Y2ZrIr3 (P63/mmc)

The starting structure is a guess, made by putting other elements into another crystal's structure, and relaxing or resizing it with learned potentials.

The geometry is from r2SCAN (our DFT code, 500 eV cutoff) under symmetry constraints. Single-point runs followed with the hybrid HSE06 (our DFT code). Values from PBEsol (our DFT code) and the machine-learned potential PET-OMat-S follow a separate relaxation.

Computing times, on virtual CPUs of a shared AMD EPYC server
Method | k-points | One run
r2SCAN (our DFT code) | 6×6×4 | 58 s on 1 CPU
r2SCAN (VASP) | 6×6×4 | not given
PBEsol (our DFT code) | 6×6×4 | 29 s on 1 CPU
r2SCAN+SOC (our DFT code) | 6×6×4 | 81 s on 2 CPUs
HSE06 (our DFT code) | 6×6×4 | 1.7 min on 8 CPUs
HSEsol (our DFT code) | 6×6×4 | 42 s on 8 CPUs
PET-OMat-S | n/a | under 1 s on 1 CPU
One run is the wall time to compute the 12-atom cell from scratch, at fixed geometry with those k-points, plus any analysis of its bands, orbitals and charges, which differs between methods.

HSE06 tends to make a metal's bands too wide and its moments too large, so a GGA is often nearer to measurement. The density of states is a broadened average over interpolated bands, and can be 20% or more from the value at the Fermi level itself.

The crystal is hexagonal (P63/mmc). Its primitive cell in POSCAR format:
Y2ZrIr3
1.0
5.706 0 0
-2.853 4.9415 0
0 0 8.2633
Y Zr Ir
4 2 6
Direct
0.3333 0.6667 0.062
0.6667 0.3333 0.938
0.6667 0.3333 0.562
0.3333 0.6667 0.438
0 0 0
0 0 0.5
0.825 0.6499 0.25
0.175 0.3501 0.75
0.175 0.825 0.75
0.825 0.175 0.25
0.3501 0.175 0.25
0.6499 0.825 0.75

At 0 K, PBEsol finds no imaginary vibration at the zone centre.

Property | r2SCAN | HSE06 | PBEsol | PET-OMat-S
Formation energy (eV/atom) | −0.932 | n/a | −0.834 | −0.865
Volume per atom (Å³) | 19.42 | n/a | 18.94 | 19.59
Bulk modulus (GPa) | n/a | n/a | 168 | 153
Density of states within 0.4 eV of E_F (states/eV per atom) | 0.58 | 0.46 | 0.62 | n/a
Shear modulus (GPa) | n/a | n/a | 48 | 56
Debye temperature from elasticity (K) | n/a | n/a | 248 | 269
Highest phonon at Γ (cm⁻¹) | n/a | n/a | 245 | 233

It has no band gap in r2SCAN. It has none in HSE06 or HSEsol either.